Relaxed structures: Fm-3m CaS(100) on C2/c ZrMo2O8(001)

6 cells of CaS(100) on 2 of ZrMo2O8(001), with [011] along [010]; the film is strained by −2.3% and −4.8% in the plane and +1.3% along its normal. The learned potential PET-MAD placed the film on the substrate, for up to three pairs of terminations. DFT then relaxed up to 6 Å on each side of the interface, with the rest of the substrate held and the rest of the film rigid, and the same atoms of each slab alone.

The interface (42 Ca, 24 Mo, 96 O, 42 S and 12 Zr atoms), relaxed in r2SCAN+rVV10:
216
Lattice="-4.4336 6.481 0 -9.4739 -6.481 0 0 0 51.2" pbc="T T F"
O -9.433 0.001 6.755
O -2.479 0.001 6.755
O -9.348 -5.004 6.923
O -6.828 1.477 6.923
O -7.903 -2.4 7.541
O -5.383 4.081 7.541
O -10.571 -2.638 7.707
O -12.391 -0.728 7.726
O -5.437 -0.728 7.726
O -8.051 3.843 7.707
Mo -9.189 -3.576 8.022
Zr -7.484 -0.339 7.991
Zr -0.531 -0.339 7.991
Mo -10.7 -0.066 8.001
Mo -3.746 -0.066 8.001
Mo -6.668 2.905 8.022
O -11.105 1.538 8.38
O -4.151 1.538 8.38
O -9.823 -5.156 9.241
O -9.337 -0.54 9.194
O -2.384 -0.54 9.194
O -7.303 1.325 9.241
O -9.028 -3.113 9.974
O -7.055 -1.191 10.013
O -6.508 3.368 9.974
O -4.535 5.29 10.013
O -5.496 -3.438 10.61
O -2.976 3.043 10.61
O -11.223 -1.02 10.801
O -4.269 -1.019 10.801
Mo -9.787 -4.66 11.131
Mo -7.267 1.822 11.131
Mo -5.784 -1.879 11.168
Zr -9.119 -1.351 11.163
Zr -2.165 -1.351 11.163
Mo -3.264 4.602 11.168
O -8.637 0.741 11.428
O -1.683 0.741 11.428
O -8.481 -5.537 11.73
O -5.96 0.944 11.73
O -9.962 -3.148 12.218
O -7.441 3.333 12.218
O -7.47 -1.929 12.331
O -4.949 4.552 12.331
O -12.239 -2.04 13.106
O -5.286 -2.04 13.106
O -9.747 -0.821 13.219
O -2.794 -0.821 13.219
O -11.22 1.522 13.769
O -4.266 1.522 13.769
O -8.529 1.754 14.04
O -1.575 1.754 14.04
Mo -6.989 -2.117 14.247
Mo -4.469 4.364 14.247
Zr -10.587 -2.677 14.296
Mo -9.892 0.654 14.345
Mo -2.939 0.654 14.345
Zr -8.066 3.804 14.296
O -8.508 -2.989 14.551
O -5.988 3.492 14.551
O -7.318 -0.565 14.823
O -4.797 5.916 14.823
O -5.667 -2.787 15.372
O -3.147 3.694 15.372
O -10.582 -0.906 15.485
O -3.628 -0.906 15.485
O -9.893 1.17 16.26
O -2.94 1.17 16.26
O -10.375 -3.43 16.373
O -7.855 3.051 16.373
O -8.724 -5.652 16.923
O -6.204 0.829 16.923
O -7.533 -3.228 17.194
O -5.013 3.253 17.194
Zr -5.455 -3.54 17.45
Mo -10.583 -0.39 17.401
Mo -3.629 -0.39 17.401
Zr -2.935 2.941 17.45
Mo -9.052 -4.1 17.499
Mo -6.532 2.381 17.499
O -11.946 -1.49 17.706
O -4.992 -1.49 17.706
O -9.256 -1.258 17.977
O -2.302 -1.258 17.977
O -10.728 1.085 18.526
O -3.774 1.085 18.526
O -10.756 -4.177 18.639
O -8.236 2.304 18.639
O -8.572 -4.288 19.415
O -6.052 2.193 19.415
O -6.08 -3.069 19.528
O -3.56 3.412 19.528
O -7.529 -0.536 19.906
O -5.044 5.646 20.194
O -4.864 -0.491 20.326
O -11.833 -0.446 20.32
Mo -6.303 -1.508 20.544
Mo -10.318 -4.342 20.556
Zr -11.391 1.615 20.583
Zr -4.361 1.558 20.615
Mo -7.721 2.171 20.556
Mo -3.643 4.868 20.697
O -2.312 1.2 20.846
O -9.27 1.37 21.104
O -7.922 3.752 21.064
O -10.696 -2.807 21.159
O -7.22 -2.996 21.61
O -9.104 -5.065 21.708
O -6.369 1.54 21.664
O -4.158 3.259 21.888
O -6.285 -1.004 22.426
O -13.082 -1.095 22.595
O -11.324 0.937 22.59
O -4.102 0.719 22.705
O -9.19 -1.029 22.888
Mo -9.661 0.53 23.416
Mo -7.138 -2.547 23.53
O -2.868 -1.605 23.647
Zr -6.138 0.679 23.679
O -8.076 1.357 23.739
Zr -8.762 -5.766 23.78
O -1.349 0.708 23.789
Mo -4.113 3.784 23.802
O -8.495 -3.647 23.929
O -5.764 -3.465 23.95
Mo -3.022 0.005 24.074
O -5.552 2.792 24.117
O -2.804 2.866 24.421
O -7.154 -1.173 24.703
O -10.453 0.314 24.939
O -4.099 5.288 24.862
O -4.706 0.193 25.007
S -8.677 -4.88 26.526
S -2.332 -0.379 26.566
Ca -8.12 -1.991 26.896
Ca -1.903 2.361 26.854
Ca -7.243 3.341 27.018
S -7.674 0.7 27.138
Ca -10.376 1.156 27.1
S -5.474 -2.628 27.221
S -10.813 -1.563 27.245
Ca -5.03 0.084 27.24
Ca -4.027 5.442 27.16
S -4.571 2.804 27.254
S -8.166 -2.068 29.947
S -1.838 2.221 29.905
Ca -8.644 -4.74 30.001
Ca -5.49 -2.611 29.979
Ca -10.845 -1.544 29.977
S -4.999 0.101 30.047
Ca -7.709 0.651 29.956
S -10.415 1.17 29.992
Ca -4.534 2.81 29.991
S -7.221 3.377 29.959
S -4.091 5.538 29.985
Ca -2.334 -0.431 30.062
S -8.642 -4.757 32.855
S -5.484 -2.596 32.855
Ca -8.172 -2.056 32.855
S -10.859 -1.516 32.855
S -2.326 -0.436 32.855
Ca -5.014 0.104 32.855
S -7.701 0.644 32.855
Ca -10.389 1.184 32.855
Ca -1.856 2.264 32.855
S -4.543 2.804 32.855
Ca -7.23 3.344 32.855
Ca -4.072 5.505 32.855
Ca -8.642 -4.757 35.734
Ca -5.484 -2.596 35.734
S -8.172 -2.056 35.734
Ca -10.859 -1.516 35.734
Ca -2.326 -0.436 35.734
S -5.014 0.104 35.734
Ca -7.701 0.644 35.734
S -10.389 1.184 35.734
S -1.856 2.264 35.734
Ca -4.543 2.804 35.734
S -7.23 3.344 35.734
S -4.072 5.505 35.734
S -8.642 -4.757 38.613
S -5.484 -2.596 38.613
Ca -8.172 -2.056 38.613
S -10.859 -1.516 38.613
S -2.326 -0.436 38.613
Ca -5.014 0.104 38.613
S -7.701 0.644 38.613
Ca -10.389 1.184 38.613
Ca -1.856 2.264 38.613
S -4.543 2.804 38.613
Ca -7.23 3.344 38.613
Ca -4.072 5.505 38.613
Ca -8.636 -4.757 41.499
Ca -5.479 -2.596 41.499
S -8.167 -2.056 41.467
Ca -10.853 -1.516 41.499
Ca -2.321 -0.436 41.499
S -5.009 0.105 41.467
Ca -7.695 0.644 41.499
S -10.384 1.185 41.467
S -1.851 2.265 41.467
Ca -4.537 2.805 41.499
S -7.226 3.345 41.467
S -4.068 5.506 41.467
Ca -8.166 -2.058 44.297
Ca -5.008 0.102 44.297
Ca -10.383 1.182 44.297
Ca -1.85 2.263 44.297
Ca -7.224 3.343 44.297
Ca -4.067 5.503 44.297
S -8.636 -4.758 44.386
S -5.478 -2.597 44.386
S -10.853 -1.517 44.386
S -2.32 -0.437 44.386
S -7.695 0.643 44.386
S -4.537 2.804 44.386

The strained slab of Fm-3m CaS(100) alone (42 Ca and 42 S atoms), relaxed in r2SCAN+rVV10:
84
Lattice="-4.4336 6.481 0 -9.4739 -6.481 0 0 0 30.72" pbc="T T F"
S -8.682 -4.691 6.707
S -5.524 -2.531 6.707
S -10.899 -1.451 6.707
S -2.366 -0.37 6.707
S -7.741 0.71 6.707
S -4.583 2.87 6.707
Ca -8.212 -1.991 6.804
Ca -5.053 0.17 6.805
Ca -10.428 1.25 6.805
Ca -1.896 2.33 6.805
Ca -7.27 3.41 6.804
Ca -4.112 5.57 6.804
Ca -8.684 -4.69 9.595
Ca -5.526 -2.53 9.596
S -8.213 -1.99 9.618
Ca -10.9 -1.45 9.597
Ca -2.368 -0.37 9.596
S -5.055 0.17 9.618
Ca -7.742 0.71 9.596
S -10.43 1.251 9.618
S -1.897 2.331 9.618
Ca -4.585 2.871 9.595
S -7.272 3.411 9.618
S -4.114 5.571 9.618
S -8.686 -4.689 12.479
S -5.528 -2.529 12.479
Ca -8.215 -1.989 12.479
S -10.902 -1.449 12.479
S -2.37 -0.368 12.479
Ca -5.057 0.172 12.479
S -7.744 0.712 12.479
Ca -10.432 1.252 12.479
Ca -1.899 2.332 12.479
S -4.586 2.872 12.479
Ca -7.274 3.412 12.479
Ca -4.116 5.572 12.479
Ca -8.686 -4.689 15.357
Ca -5.528 -2.529 15.357
S -8.215 -1.989 15.357
Ca -10.902 -1.449 15.357
Ca -2.37 -0.368 15.357
S -5.057 0.172 15.357
Ca -7.744 0.712 15.357
S -10.432 1.252 15.357
S -1.899 2.332 15.357
Ca -4.586 2.872 15.357
S -7.274 3.412 15.357
S -4.116 5.572 15.357
S -8.686 -4.689 18.236
S -5.528 -2.529 18.236
Ca -8.215 -1.989 18.236
S -10.902 -1.449 18.236
S -2.37 -0.368 18.236
Ca -5.057 0.172 18.236
S -7.744 0.712 18.236
Ca -10.432 1.252 18.236
Ca -1.899 2.332 18.236
S -4.586 2.872 18.236
Ca -7.274 3.412 18.236
Ca -4.116 5.572 18.236
Ca -8.68 -4.689 21.122
Ca -5.522 -2.529 21.122
S -8.21 -1.988 21.09
Ca -10.897 -1.448 21.122
Ca -2.364 -0.368 21.122
S -5.052 0.172 21.09
Ca -7.739 0.712 21.122
S -10.427 1.253 21.09
S -1.894 2.333 21.09
Ca -4.581 2.872 21.122
S -7.269 3.413 21.09
S -4.111 5.573 21.09
Ca -8.209 -1.99 23.921
Ca -5.051 0.17 23.921
Ca -10.426 1.25 23.921
Ca -1.893 2.33 23.921
Ca -7.268 3.41 23.921
Ca -4.11 5.571 23.921
S -8.679 -4.69 24.009
S -5.521 -2.53 24.009
S -10.896 -1.449 24.009
S -2.363 -0.369 24.009
S -7.738 0.711 24.009
S -4.58 2.871 24.009
